Relaxed surfaces of Cu2InGaTe4 (I-4)

Miller indices refer to the conventional cell with roughly a = 6.2 Å, c = 12.3 Å. A slab's termination, or an adsorbate's site, needn't be the most stable one. Unless it was free, the lattice is the bulk crystal's, which may come from another functional.

A (102) slab (10 Cu, 5 Ga, 5 In and 20 Te atoms), relaxed in r2SCAN+rVV10 with the first 8 atoms held:
40
Lattice="6.0963 0 0 0 17.2493 0 0 0 23.2009" pbc="T T F"
Te 4.497 2.303 11.523
Te 4.711 6.485 11.482
In 0 0.006 11.578
Cu 0 4.319 11.578
Cu 0 8.631 11.578
Ga 0 12.943 11.578
Te 4.434 15.004 11.588
Te 4.647 10.732 11.719
Te 4.573 10.778 6.928
Te 4.428 1.952 7.047
Te 4.4 14.996 7.1
Te 4.33 6.579 7.169
Cu 5.601 8.666 7.8
Cu 5.587 12.903 7.808
Ga 5.655 17.036 7.85
In 5.605 4.266 7.962
Te 1.685 0.002 9.324
Cu 3.167 2.149 9.308
In 3.172 10.859 9.272
Cu 3.128 15.066 9.347
Ga 2.993 6.577 9.444
Te 1.397 8.632 9.447
Te 1.449 13.094 9.376
Te 1.689 4.244 9.619
Te 1.566 8.783 13.605
Te 1.364 4.164 13.73
Te 1.672 13.008 13.66
Ga 3.078 2.112 13.822
In 3.049 6.354 13.76
Cu 3.11 10.868 13.79
Cu 3.236 15.124 13.879
Te 1.602 17.162 13.869
Cu 5.617 0.08 15.295
Ga 5.714 8.658 15.263
In 5.552 13.122 15.317
Cu 5.581 4.313 15.365
Te 4.417 2.193 15.999
Te 4.604 6.494 16.119
Te 4.365 10.695 16.069
Te 4.347 15.348 16.188

A (101) slab (6 Cu, 3 Ga, 3 In and 12 Te atoms), relaxed in r2SCAN+rVV10 with the first 11 atoms held:
24
Lattice="6.0963 0 0 -3.0481 6.8199 0 0 0 30.1696" pbc="T T F"
Te 1.599 6.133 12.093
Cu 3.048 4.095 12.623
Te 1.663 2.029 13.211
Cu 3.048 0.004 13.987
Te -1.599 4.894 14.572
In 0 2.733 15.35
Te 4.434 0.6 16.072
Ga 3.048 5.462 16.714
Te 1.599 3.408 17.546
Cu 3.048 1.371 18.077
Te -1.386 6.124 18.665
Te 1.255 4.601 7.361
Cu 3.006 5.974 8.291
Cu 2.698 3.27 8.901
Te 1.514 0.843 9.153
In 0.156 5.458 9.769
Te 4.503 3.386 10.634
Ga 0.002 1.348 11.27
Cu 0.081 4.173 19.483
Te 4.626 2.15 19.945
In 3.047 6.71 20.869
Ga 2.636 2.525 21.535
Te 1.286 4.7 21.7
Te 1.731 0.613 22.916

A (110) slab (6 Cu, 3 Ga, 3 In and 12 Te atoms), relaxed in r2SCAN+rVV10 with the first 8 atoms held:
24
Lattice="7.4701 0 0 -2.495 7.0411 0 0 0 25.3127" pbc="T T F"
Te 3.756 2.569 11.481
Cu 3.735 0 11.632
Ga -1.248 3.521 11.632
Te -1.174 6.163 11.783
Te 2.523 6.319 13.742
Cu 0 0 13.787
Te -0.138 2.552 13.832
In 2.488 3.521 13.787
Te 3.705 2.735 7.1
Te -1.258 6.165 7.122
Ga 3.41 0.355 7.905
Cu 5.829 3.775 7.924
Cu 2.6 3.39 9.32
Te 0.077 2.782 9.472
In 4.939 7.024 9.469
Te 2.346 5.986 9.556
Te -1.228 5.993 15.771
Ga 1.193 7.033 15.927
Te 3.838 2.631 16.079
Cu -1.117 3.371 16.1
In 7.139 0.442 17.46
Cu 2.084 3.724 17.472
Te 2.295 6.156 18.133
Te -0.071 2.937 18.411

A (111) slab (12 Cu, 6 Ga, 6 In and 24 Te atoms), relaxed in r2SCAN+rVV10 with the first 19 atoms held:
48
Lattice="8.6214 0 0 -4.3107 12.9407 0 0 0 26.088" pbc="T T F"
Cu 2.155 2.158 10.789
Ga 6.466 2.158 10.789
Te 2.004 10.025 11.235
Te -2.004 9.995 11.319
Cu 0 11.505 11.805
In 4.311 11.505 11.805
Te 4.356 6.58 12.191
Te -0.045 6.479 12.476
Cu -2.155 7.911 12.821
Ga 2.155 7.911 12.821
Te 2.004 2.836 13.267
Te 6.617 2.806 13.352
Cu 0 4.316 13.837
In 4.311 4.316 13.837
Te 0.045 12.332 14.223
Te 4.266 12.232 14.508
Ga 2.155 0.722 14.853
Cu 6.466 0.722 14.853
Te -2.306 8.589 15.299
Te 2.38 11.132 7.031
Te -2.308 11.17 7.205
Te -0.011 7.875 8.116
In 0.124 12.036 8.196
Cu 4.265 12.197 8.24
Te 4.164 7.693 8.323
Ga -2.279 9.044 8.815
Cu 2.13 9.214 8.756
Te 2.281 4.098 9.117
Te 6.295 4.205 9.184
In 0.065 5.615 9.758
Cu 4.207 5.605 9.807
Te 0.057 0.838 10.153
Te 4.259 0.727 10.445
Te 2.375 8.622 15.366
In 0.014 10.063 15.893
Cu 4.357 10.164 16.061
Cu 2.183 6.283 16.225
Ga -1.988 6.237 16.3
Te 0.144 4.856 16.408
Te 4.341 4.982 16.642
Cu 4.478 2.511 17.21
Te 6.697 1.439 17.341
Te 2.263 1.401 17.37
Cu -2.078 11.949 18.162
Ga 2.341 11.96 18.19
Te 4.456 10.596 18.583
Te 0.088 10.683 18.615
In 0.179 3 18.995

A (112) slab (6 Cu, 3 Ga, 3 In and 12 Te atoms), relaxed in r2SCAN+rVV10 with the first 8 atoms held:
24
Lattice="7.4701 0 0 0 8.6214 0 0 0 22.3497" pbc="T T F"
Te 2.626 4.266 10.691
Te 6.201 6.617 10.707
Te 6.149 2.004 10.781
Te 2.452 0.045 10.937
Cu 0 0 11.659
Cu 3.735 2.155 11.659
In 0 4.311 11.659
Ga 3.735 6.466 11.659
Te 1.168 2.302 7.151
Te 1.096 6.281 7.193
Te 5.099 8.586 7.151
Te 4.891 4.364 7.321
Ga 6.168 2.204 8.108
Cu 2.452 4.333 8.117
Cu 6.179 6.425 8.125
In 2.424 8.562 8.09
Te 3.798 1.91 14.256
Te 3.766 6.33 14.282
Te 7.326 8.471 14.27
Cu 4.885 4.116 14.412
Cu 1.274 6.411 14.433
Ga 1.264 1.981 14.473
Te 7.406 4.251 14.54
In 4.894 8.42 16.235

A (101) slab (6 Cu, 3 Ga, 3 In and 12 Te atoms), relaxed in r2SCAN+rVV10 with the first 10 atoms held:
24
Lattice="6.0963 0 0 -3.0481 6.8199 0 0 0 30.1157" pbc="T T F"
Cu 3.048 2.729 12.039
Te 1.449 0.799 12.623
In 0 5.458 13.402
Te 4.434 3.325 14.124
Ga 0 1.366 14.765
Te 1.599 6.133 15.598
Cu 3.048 4.095 16.129
Te 1.663 2.029 16.717
Cu 3.048 0.004 17.492
Te -1.599 4.894 18.077
Te 1.345 3.521 7.166
In 2.605 1.561 8.548
Te -1.733 5.97 8.484
Ga 0.003 4.165 9.281
Te 4.732 2.047 10.216
Cu -2.951 6.774 10.588
Te 1.663 4.774 11.264
In 0.001 2.738 18.874
Te 4.454 0.553 19.551
Ga 3.13 5.458 20.28
Te 1.703 3.34 21.046
Cu 2.652 0.866 21.231
Cu -0.021 4.913 21.815
Te -1.921 6.228 22.538

A (111) slab (12 Cu, 6 Ga, 6 In and 24 Te atoms), relaxed in r2SCAN+rVV10 with the first 19 atoms held:
48
Lattice="8.6214 0 0 -4.3107 12.9407 0 0 0 26.1477" pbc="T T F"
Cu 0 7.188 10.849
In 4.311 7.188 10.849
Te 4.356 2.263 11.235
Te -0.045 2.163 11.519
Ga 2.155 3.594 11.865
Cu 6.466 3.594 11.865
Te -2.306 11.461 12.31
Te 2.306 11.431 12.395
Cu 0 0 12.881
In 4.311 0 12.881
Te 0.045 8.016 13.267
Te 4.266 7.915 13.551
Ga -2.155 9.347 13.897
Cu 2.155 9.347 13.897
Te 6.315 4.272 14.343
Te 2.306 4.242 14.427
In 0 5.752 14.913
Cu 4.311 5.752 14.913
Te 0.045 0.827 15.299
Te 4.223 3.373 7.181
Te 0 3.473 7.152
Ga 6.375 4.238 8.204
Cu 2.142 4.27 8.248
Te -1.908 12.678 8.294
Te 2.018 12.772 8.259
In 0.108 1.174 8.841
Cu 4.315 1.351 8.801
Te 4.344 9.412 9.171
Te -0.03 9.23 9.308
Ga 2.08 10.67 9.838
Cu -2.09 10.663 9.856
Te 1.993 5.699 10.308
Te 6.617 5.666 10.384
Te 4.227 0.761 15.594
Ga 6.515 2.111 15.862
Cu 2.093 2.273 16.117
Te 2.293 10.261 16.349
Cu 0.043 11.271 16.277
Te -2.192 10.18 16.394
Cu -2.114 7.826 17.161
Ga 2.1 7.887 17.167
Te 4.318 6.571 17.456
Te -0.058 6.5 17.692
In 3.935 3.81 17.833
In 4.447 12.126 17.877
Cu -0.002 4.043 18.158
Te 6.459 2.769 18.408
Te 1.79 2.429 18.713

A (125) slab (12 Cu, 6 Ga, 6 In and 24 Te atoms), relaxed in r2SCAN+rVV10 with the first 18 atoms held:
48
Lattice="11.4075 0 0 3.2628 10.9309 0 0 0 25.0636" pbc="T T F"
Te 7.175 4.609 10.62
Cu 12.229 9.112 10.807
Te 9.794 8.308 11.019
Cu 11.412 1.704 11.261
Te 9.067 0.693 11.358
Ga 2.451 5.226 11.716
Te 11.469 4.135 12.048
In 4.897 8.748 12.17
Te 13.696 7.768 12.439
Cu 4.08 1.34 12.625
Te 1.644 0.536 12.837
Cu 6.526 4.862 13.08
Te 4.18 3.852 13.176
Ga 8.971 8.385 13.534
Te 6.582 7.294 13.867
In 8.155 0.976 13.989
Te 8.809 10.927 14.257
Cu 10.6 4.498 14.443
Te 7.971 1.69 7.284
Te 10.368 5.463 7.517
Cu 9.989 3.007 7.749
Te 12.675 8.914 8.221
Cu 12.527 6.425 8.258
Te 0.463 1.488 8.629
Ga 3.543 9.797 8.763
Te 3.105 5.159 9.113
In 2.959 2.389 9.337
Te 5.708 8.45 9.401
Cu 5.413 5.963 9.535
Ga 7.492 2.116 9.717
Cu 7.874 9.506 9.98
In 9.831 5.575 10.217
Te 5.076 0.98 10.289
Te 8.181 3.71 14.601
Cu 12.972 8.018 14.922
Te 10.577 7.052 15.128
Ga 0.774 0.604 15.402
Te 13.039 10.468 15.724
In 3.086 4.219 15.813
Te 11.947 3.126 16.154
Cu 5.508 7.692 16.236
Cu 4.511 0.154 16.536
Te 3.103 6.866 16.595
Ga 6.75 4.12 16.723
Te 5.496 10.14 17.065
In 8.747 8.575 17.155
Te 4.809 2.573 17.439
Te 6.881 6.333 17.963

A (215) slab (12 Cu, 6 Ga, 6 In and 24 Te atoms), relaxed in r2SCAN+rVV10 with the first 18 atoms held:
48
Lattice="11.4075 0 0 -3.2628 10.9309 0 0 0 25.0709" pbc="T T F"
In 1.634 2.183 10.628
Te 3.138 8.515 10.807
Cu 0.817 9.591 11.082
Te 5.643 5.139 11.459
Cu 3.263 6.069 11.537
Te 8.212 1.727 11.722
Ga 5.709 2.546 11.991
Te 7.466 8.893 12.159
In 4.892 9.955 12.446
Te 9.659 5.357 12.625
Cu 7.338 6.432 12.901
Te 0.756 1.981 13.278
Cu 9.783 2.91 13.355
Te 0.062 9.5 13.541
Ga -2.441 10.319 13.81
Te 2.579 5.735 13.977
In 0.005 6.796 14.264
Te 4.772 2.198 14.443
Te 5.055 3.972 6.808
Te 7.427 0.65 7.597
Te 6.682 8.087 8.067
Cu 3.163 4.417 8.24
Cu 5.372 1.975 8.278
Te 9.156 4.327 8.478
In 6.524 5.316 8.76
Ga 4.581 9.378 8.773
Te -0.029 0.834 8.9
Cu 9.017 1.825 9.243
Te -0.793 8.411 9.452
Cu 8.235 9.353 9.725
Te 1.583 4.927 10.028
Ga -0.975 5.909 10.106
Te 4.24 1.112 10.341
Cu 2.454 3.22 14.784
Ga 4.426 7.223 15.038
Te 3.957 9.773 15.134
Te 6.591 5.974 15.4
Cu 1.407 10.725 15.364
Cu 9.266 0.172 15.846
Te 8.793 2.617 15.773
Cu 8.444 7.39 16.245
Te 8.163 9.912 16.306
Ga -0.659 3.95 16.668
In 2.226 0.596 17.004
Te -0.733 6.527 16.983
In 5.875 3.113 17.123
Te 1.751 3.315 17.306
Te 1.324 10.698 17.909

A (213) slab (10 Cu, 5 Ga, 5 In and 20 Te atoms), relaxed in r2SCAN+rVV10 with the first 15 atoms held:
40
Lattice="7.4701 0 0 2.4875 13.4028 0 0 0 25.4772" pbc="T T F"
Te 2.452 0.233 10.828
Ga 6.223 11.323 10.947
Te 6.149 2.165 11.192
Cu 0 0 11.513
Te 2.626 4.37 11.699
Cu 3.735 2.08 12.079
Te 6.201 6.635 12.333
In 7.47 4.159 12.646
Te 2.452 8.552 13.093
Ga 3.735 6.239 13.212
Te 6.149 10.483 13.457
Cu 7.47 8.319 13.778
Te 2.626 12.689 13.964
Cu 3.735 10.398 14.344
Te 3.714 1.551 14.598
Te 5.133 1.516 7.018
Te 1.124 3.586 7.702
In 2.754 1.537 8.419
Te 4.911 5.523 8.415
Cu 8.306 13.053 8.386
Te 8.606 7.295 8.738
Ga 6.176 3.307 8.78
Cu 2.49 5.192 9.242
Te 5.192 9.534 9.335
Cu 6.256 7.191 9.802
Te 8.749 11.56 10.231
In 2.613 8.973 10.295
In 7.472 12.493 14.928
Te 7.52 3.455 15.395
Cu 5.034 3.448 15.474
Ga 1.273 1.06 15.615
Te 3.821 5.594 15.761
Cu 1.339 5.548 15.943
Te 7.423 7.596 16.276
Te 3.891 9.629 16.805
Ga 8.802 9.634 17
Cu 4.98 11.771 17.533
Te 7.515 11.79 17.659
Te 1.182 0.375 18.053
In 4.999 7.079 18.209

A (103) slab (8 Cu, 4 Ga, 4 In and 16 Te atoms), relaxed in r2SCAN+rVV10 with the first 12 atoms held:
32
Lattice="6.0963 0 0 -3.0481 10.9927 0 0 0 27.4419" pbc="T T F"
Cu 0 2.543 11.399
Te 4.711 4.686 11.73
Cu 0 6.772 12.245
Te -1.449 8.804 12.795
Ga 3.048 0.008 13.091
Te 1.386 2.026 13.505
In 3.048 4.236 13.937
Te 1.449 6.499 14.333
Cu 3.048 8.465 14.783
Te 1.663 10.608 15.114
Cu 0 1.701 15.628
Te 4.647 3.733 16.178
Te 4.405 5.496 7.567
In 4.861 2.539 7.975
Te -1.319 9.841 8.162
Cu -0.474 7.49 8.534
Cu 2.958 0.883 9.089
Te 1.486 2.92 9.333
Ga 2.984 5.087 9.675
Te 1.426 7.16 10.174
In 3.246 9.326 10.388
Te 4.578 0.53 11
Ga 0.107 5.858 16.556
Te -1.648 7.881 16.856
In 0.001 10.081 17.343
Te 1.597 1.481 17.639
Cu 3.145 3.504 18.267
Cu 2.573 7.751 18.521
Te 1.535 5.478 18.675
Ga 5.69 1.147 19.265
Te 1.599 9.782 19.644
Te 4.744 3.235 20.224

A (123) slab (10 Cu, 5 Ga, 5 In and 20 Te atoms), relaxed in r2SCAN+rVV10 with the first 14 atoms held:
40
Lattice="7.4701 0 0 -2.4875 13.4028 0 0 0 25.2393" pbc="T T F"
Te 3.764 4.034 10.959
Cu 3.743 13.173 11.133
Te 0.043 1.996 11.275
In 0.007 11.093 11.699
Te 3.816 0.146 11.941
Ga 3.743 9.013 12.265
Te 4.852 11.391 12.622
Cu 0.007 6.934 12.832
Te 1.276 9.118 13.223
Cu 3.743 4.854 13.398
Te 5.026 7.08 13.54
In 0.007 2.774 13.964
Te 1.328 5.23 14.205
Ga 3.743 0.695 14.53
Te 6.063 3.548 7.537
Te 1.979 1.414 7.813
In 2.563 5.512 8.547
In 4.654 1.502 8.63
Te 3.5 12.4 8.565
Ga -1.395 12.561 8.558
Te -0.163 10.289 8.93
Cu 2.333 10.274 9.096
Cu -1.394 8.151 9.611
Te 3.587 8.241 9.747
Ga 6.244 4.112 10.078
Te 0.121 6.317 10.348
Cu 2.547 1.819 10.394
Te 4.833 3.092 14.879
Cu 4.861 11.89 15.152
Te 1.29 0.815 15.531
Cu 1.187 10.135 15.605
Te 2.481 12.315 15.975
In 4.913 8.026 16.239
Cu 2.639 2.661 16.623
Te -1.18 10.4 16.595
Ga 1.157 5.933 16.791
Cu 4.502 4.279 17.068
Te 2.243 8.324 17.121
Te 6.166 6.027 17.772
Te 2.399 4.319 18.436

A (321) slab (14 Cu, 7 Ga, 7 In and 28 Te atoms), relaxed in r2SCAN+rVV10 with the first 21 atoms held:
56
Lattice="7.4701 0 0 2.5025 18.1229 0 0 0 25.8603" pbc="T T F"
In 7.478 10.259 10.938
Te 4.852 11.21 11.125
Ga 1.248 2.907 11.357
Te 6.251 3.795 11.73
Cu 4.99 13.678 11.776
Te 2.538 14.369 11.991
Cu 6.23 6.326 12.194
Te 3.816 7.215 12.257
In 2.502 17.098 12.613
Te 7.347 18.049 12.8
Ga 3.743 9.746 13.032
Te 8.746 10.634 13.405
Cu 4.983 2.394 13.45
Te 2.531 3.085 13.666
Cu 8.725 13.165 13.869
Te 6.311 14.054 13.931
In 2.495 5.814 14.288
Te 7.339 6.765 14.475
Ga 6.238 16.585 14.707
Cu 7.478 9.233 15.125
Te 3.771 17.473 15.08
Te 6.002 4.95 7.117
In 5.36 15.973 7.325
Te 2.359 15.519 7.724
Te 3.542 8.304 8
Cu 0.69 4.483 8.089
Te 4.857 0.566 8.409
Ga 5.681 7.109 8.559
Te 8.652 11.658 8.832
Cu 9.584 17.687 8.945
In 5.144 3.164 9.198
Cu 3.305 10.395 9.33
Te 2.556 4.383 9.62
Ga 8.731 14.183 9.663
Cu 2.627 6.953 9.979
Te 6.238 15.012 10.012
Te 7.547 7.509 10.33
Cu 6.328 17.541 10.461
Te 1.363 0.369 10.564
Te 5.031 9.949 15.318
Te 6.416 2.825 15.576
Cu 1.396 1.892 15.682
In 5.044 12.68 16.043
Te 2.382 13.553 16.16
Cu 9.546 16.049 16.248
Ga 6.34 5.348 16.48
Cu 3.334 8.649 16.612
Te 3.812 6.171 16.747
In 4.506 1.434 16.979
Te 7.323 16.786 17.1
Ga 8.33 11.814 17.442
Te 8.591 9.289 17.495
Cu 2.022 4.756 17.844
Te 2.205 2.285 18.081
Te 6.316 12.97 18.467
Te 7.514 5.942 18.656

A (321) slab (14 Cu, 7 Ga, 7 In and 28 Te atoms), relaxed in r2SCAN+rVV10 with the first 21 atoms held:
56
Lattice="7.4701 0 0 2.5025 18.1229 0 0 0 25.8603" pbc="T T F"
In 7.478 10.259 10.938
Te 4.852 11.21 11.125
Ga 1.248 2.907 11.357
Te 6.251 3.795 11.73
Cu 4.99 13.678 11.776
Te 2.538 14.369 11.991
Cu 6.23 6.326 12.194
Te 3.816 7.215 12.257
In 2.502 17.098 12.613
Te 7.347 18.049 12.8
Ga 3.743 9.746 13.032
Te 8.746 10.634 13.405
Cu 4.983 2.394 13.45
Te 2.531 3.085 13.666
Cu 8.725 13.165 13.869
Te 6.311 14.054 13.931
In 2.495 5.814 14.288
Te 7.339 6.765 14.475
Ga 6.238 16.585 14.707
Cu 7.478 9.233 15.125
Te 3.771 17.473 15.08
Te 6.004 4.952 7.113
In 5.362 16.027 7.39
Te 2.374 15.52 7.719
Te 3.542 8.304 7.998
Cu 0.69 4.483 8.089
Te 4.867 0.57 8.414
Ga 5.687 7.114 8.552
Te 8.654 11.656 8.828
Cu 9.594 17.688 8.937
In 5.141 3.176 9.196
Cu 3.307 10.396 9.327
Te 2.555 4.385 9.621
Ga 8.748 14.176 9.66
Cu 2.628 6.958 9.979
Te 6.26 15.016 10.032
Te 7.547 7.51 10.329
Cu 6.332 17.548 10.466
Te 1.364 0.371 10.564
Te 5.03 9.947 15.317
Te 6.415 2.824 15.574
Cu 1.396 1.891 15.684
In 5.038 12.677 16.04
Te 2.377 13.554 16.162
Cu 9.544 16.052 16.247
Ga 6.336 5.347 16.478
Cu 3.324 8.655 16.611
Te 3.81 6.174 16.747
In 4.504 1.436 16.976
Te 7.32 16.787 17.098
Ga 8.327 11.816 17.44
Te 8.582 9.294 17.5
Cu 2.023 4.757 17.843
Te 2.206 2.286 18.084
Te 6.31 12.969 18.463
Te 7.502 5.916 18.663

A (215) slab (12 Cu, 6 Ga, 6 In and 24 Te atoms), relaxed in r2SCAN+rVV10 with the first 19 atoms held:
48
Lattice="11.4075 0 0 -3.2628 10.9309 0 0 0 24.8727" pbc="T T F"
Cu 7.333 8.136 10.429
Te 0.751 3.684 10.807
Cu 9.779 4.614 10.884
Te 3.32 0.272 11.07
Ga 0.817 1.091 11.339
Te 2.574 7.438 11.506
In 0 8.5 11.793
Te 4.767 3.901 11.972
Cu 2.446 4.977 12.248
Te 7.272 0.526 12.625
Cu 4.892 1.455 12.702
Te 6.578 8.045 12.888
Ga 4.075 8.864 13.157
Te 9.095 4.28 13.324
In 6.521 5.341 13.611
Te -0.12 0.743 13.79
Cu 8.967 1.819 14.066
Te -0.878 8.298 14.443
Cu 8.15 9.227 14.521
Te -0.509 10.003 6.695
Te 1.813 6.622 7.277
Te 4.409 2.804 7.846
Cu -2.42 10.573 8.026
Ga -0.29 7.892 8.084
Te 3.179 10.211 8.214
In 2.197 4.22 8.541
Cu 4.104 0.302 8.603
Te 5.753 6.884 8.817
Cu 3.373 7.805 9.069
Te 8.258 3.48 9.159
Ga 5.814 4.386 9.529
Te 7.351 10.632 9.792
In 7.945 0.813 9.878
Te -1.734 7.077 10.107
Te 1.606 4.65 14.64
Te 3.922 1.247 15.141
Ga -0.778 5.674 15.055
Cu 1.058 9.729 15.203
Cu 3.44 5.98 15.622
Te 3.192 8.49 15.635
Ga 5.954 2.475 16.048
In 0.987 2.146 16.3
Te 5.67 5.098 16.336
In 5.399 10.048 16.401
Te 8.39 1.881 16.648
Cu 7.76 6.42 16.942
Te 7.737 8.921 17.102
Te -1.514 5.302 17.462

A (323) slab (14 Cu, 7 Ga, 7 In and 28 Te atoms), relaxed in r2SCAN+rVV10 with the first 21 atoms held:
56
Lattice="11.4075 0 0 -4.8966 12.7306 0 0 0 25.1103" pbc="T T F"
In 9.779 0.833 10.524
Te 6.572 4.591 10.598
Cu 5.704 2.189 10.915
Te 2.279 6.009 11.1
Cu 1.629 3.546 11.305
Ga 8.962 4.902 11.695
Te -1.623 7.419 11.668
Te 5.799 8.895 11.854
In 4.887 6.259 12.086
Te 1.681 10.017 12.159
Cu 0.812 7.615 12.476
Te -2.613 11.435 12.661
Cu -3.263 8.971 12.866
Te 9.789 0.114 13.229
Ga 4.07 10.328 13.256
Te 5.804 1.59 13.415
In -0.005 11.684 13.647
Te 1.685 2.711 13.72
Cu 0.817 0.31 14.037
Te 8.8 4.13 14.223
Cu 8.15 1.666 14.427
Te 4.106 5.722 7.208
Te 0.205 6.969 7.361
Te 7.137 8.184 7.824
In 2.216 3.679 7.974
Cu -0.138 4.767 8.358
Te 3.327 9.686 8.495
Cu 6.112 6.086 8.657
Ga 2.522 7.233 8.678
Te -0.689 10.904 8.734
In -1.742 8.294 8.966
Te 6.628 12.039 8.958
Te 7.238 0.777 9.403
Cu 5.719 9.651 9.365
Cu 1.65 11.102 9.825
Te 3.306 2.016 10.078
Ga -2.445 12.231 10.128
Te -0.72 3.474 10.358
Te 4.854 5.498 14.818
Ga 4.05 2.905 14.945
Cu 7.319 5.976 14.984
Te 0.84 6.954 14.98
In -0.013 4.276 15.325
Cu 3.262 7.335 15.379
Te 7.938 8.338 15.404
Ga -0.972 8.629 15.743
Te 4.003 9.663 15.792
Te -0.089 10.999 16.433
Cu 2.423 11.499 16.42
Te -4.166 12.2 16.488
Cu 3.111 0.142 16.841
Te 7.891 1.116 16.971
Ga 10.444 1.304 17.182
Te 4.133 2.283 17.409
In 6.337 9.577 17.84
Te 0.002 3.537 17.963

A (211) slab (8 Cu, 4 Ga, 4 In and 16 Te atoms), relaxed in r2SCAN+rVV10 with the first 12 atoms held:
32
Lattice="7.4701 0 0 0.0075 11.4075 0 0 0 24.8171" pbc="T T F"
Cu 6.23 5.705 10.496
Te 3.816 6.575 10.688
Cu 4.983 1.631 11.161
Te 2.531 2.282 11.476
Ga 3.743 8.964 11.826
Te 1.276 9.788 12.326
In 2.495 4.89 12.491
Te 7.339 5.804 12.816
Cu 1.248 0.816 13.157
Te 6.303 1.686 13.349
Cu 0.007 8.15 13.822
Te 5.026 8.801 14.136
Te 2.268 4.06 7.49
In 4.408 2.081 7.693
Te 1.037 0.13 7.916
Cu 3.405 11.206 8.495
Te 7.292 7.087 8.597
Cu 2.043 6.053 9.009
Ga 1.123 2.469 9.201
Te 6.159 3.313 9.65
In 0.183 9.549 9.732
Te 5.015 10.635 10.255
Ga 6.349 4.06 14.575
Te 3.797 4.858 14.995
In 5.051 0.007 15.22
Cu 3.31 7.339 15.228
Te 2.396 0.881 15.465
Cu 2.017 3.328 15.926
Te 1.098 7.893 16.188
Ga 0.87 10.409 16.496
Te 7.431 4.217 16.879
Te 6.348 0.081 17.652

A (213) slab (10 Cu, 5 Ga, 5 In and 20 Te atoms), relaxed in r2SCAN+rVV10 with the first 16 atoms held:
40
Lattice="7.4701 0 0 2.4875 13.4028 0 0 0 25.4178" pbc="T T F"
Te 3.714 9.869 10.575
In 4.983 7.394 10.888
Te 7.434 11.786 11.335
Ga 8.718 9.474 11.454
Te 1.174 0.315 11.699
Cu 4.983 11.553 12.02
Te 5.121 2.521 12.206
Cu 6.23 0.23 12.586
Te 1.226 4.785 12.84
In 2.495 2.31 13.152
Te 4.947 6.702 13.6
Ga 6.23 4.389 13.719
Te 8.644 8.634 13.964
Cu 2.495 6.469 14.285
Te 5.121 10.839 14.471
Cu 6.23 8.549 14.851
Te 6.151 10.894 6.841
Te 2.653 12.94 7.665
Te 3.713 1.713 8.373
Cu 6.847 9.195 8.395
Cu 4.185 11.045 8.391
In 7.482 12.611 8.588
Te 7.435 3.615 8.96
Ga 1.234 1.358 9.223
Te 3.742 5.541 9.248
Cu 5.021 3.407 9.785
Te 7.678 7.549 9.993
Cu 1.442 5.19 10.293
Te 8.787 13.07 15.106
Ga 6.256 12.884 15.505
In 2.488 10.533 15.55
Cu 7.498 1.648 15.981
Te 2.518 1.689 16.005
Te 6.362 3.826 16.281
Cu 3.892 3.753 16.47
Te 2.48 5.768 16.784
Te 6.359 8.264 17.429
Ga 3.878 7.825 17.479
Te 2.426 9.818 18.185
In 7.405 5.666 18.503

A (213) slab (10 Cu, 5 Ga, 5 In and 20 Te atoms), relaxed in r2SCAN+rVV10 with the first 16 atoms held:
40
Lattice="7.4701 0 0 2.4875 13.4028 0 0 0 25.4178" pbc="T T F"
Te 3.714 9.869 10.575
In 4.983 7.394 10.888
Te 7.434 11.786 11.335
Ga 8.718 9.474 11.454
Te 1.174 0.315 11.699
Cu 4.983 11.553 12.02
Te 5.121 2.521 12.206
Cu 6.23 0.23 12.586
Te 1.226 4.785 12.84
In 2.495 2.31 13.152
Te 4.947 6.702 13.6
Ga 6.23 4.389 13.719
Te 8.644 8.634 13.964
Cu 2.495 6.469 14.285
Te 5.121 10.839 14.471
Cu 6.23 8.549 14.851
Te 6.224 10.82 6.914
Te 2.693 12.913 7.661
Te 3.723 1.713 8.347
Cu 4.208 11.009 8.383
In 7.518 12.639 8.601
Te 7.419 3.599 8.935
Cu 6.06 9.35 8.888
Ga 1.254 1.366 9.216
Te 3.696 5.554 9.28
Cu 5.005 3.422 9.786
Te 7.645 7.642 9.893
Cu 1.383 5.182 10.296
Te 8.788 13.077 15.109
Ga 6.252 12.898 15.485
In 2.485 10.539 15.551
Te 2.518 1.7 16.006
Cu 7.494 1.662 15.976
Te 6.371 3.844 16.283
Cu 3.897 3.762 16.461
Te 2.491 5.78 16.789
Te 6.379 8.267 17.423
Ga 3.898 7.829 17.477
Te 2.444 9.828 18.184
In 7.414 5.668 18.543

A (114) slab (10 Cu, 5 Ga, 5 In and 20 Te atoms), relaxed in r2SCAN+rVV10 with the first 16 atoms held:
40
Lattice="8.6214 0 0 4.3107 10.5617 0 0 0 25.5831" pbc="T T F"
Ga 2.155 3.521 10.943
Cu 6.466 3.521 10.943
Te 6.617 6.09 10.92
Te 10.626 6.164 10.868
In 4.311 7.043 12.188
Cu 8.621 7.043 12.188
Te 4.356 9.841 12.15
Te 8.576 9.595 12.324
Cu 2.155 0.003 13.433
Ga 6.466 0.003 13.433
Te 2.306 2.571 13.41
Te 6.315 2.645 13.358
Te 8.666 6.323 14.64
Cu 4.311 3.524 14.678
In 8.621 3.524 14.678
Te 4.266 6.076 14.814
Te 4.437 6.416 7.029
Te 8.669 6.412 7.203
In 7.247 4.139 7.995
Cu 4.625 4.251 8.065
Te 11.036 9.527 8.142
Te 6.382 9.854 8.329
Cu 10.933 6.946 8.404
Ga 6.483 7.287 8.459
In 8.821 10.225 9.599
Cu 4.248 10.4 9.66
Te 8.588 2.435 9.824
Te 4.352 2.573 9.804
Ga 6.501 7.115 15.898
Cu 10.755 7.077 15.944
Te 6.645 9.719 15.872
Te 10.807 9.692 15.915
Cu 0.112 0.063 16.407
Te 4.342 2.806 17.191
Te 8.565 2.428 17.325
Ga 2.074 3.937 17.688
Cu 6.538 3.936 17.678
In 8.7 10.23 18.108
Te 7.154 6.23 18.383
Te 10.037 6.355 18.351
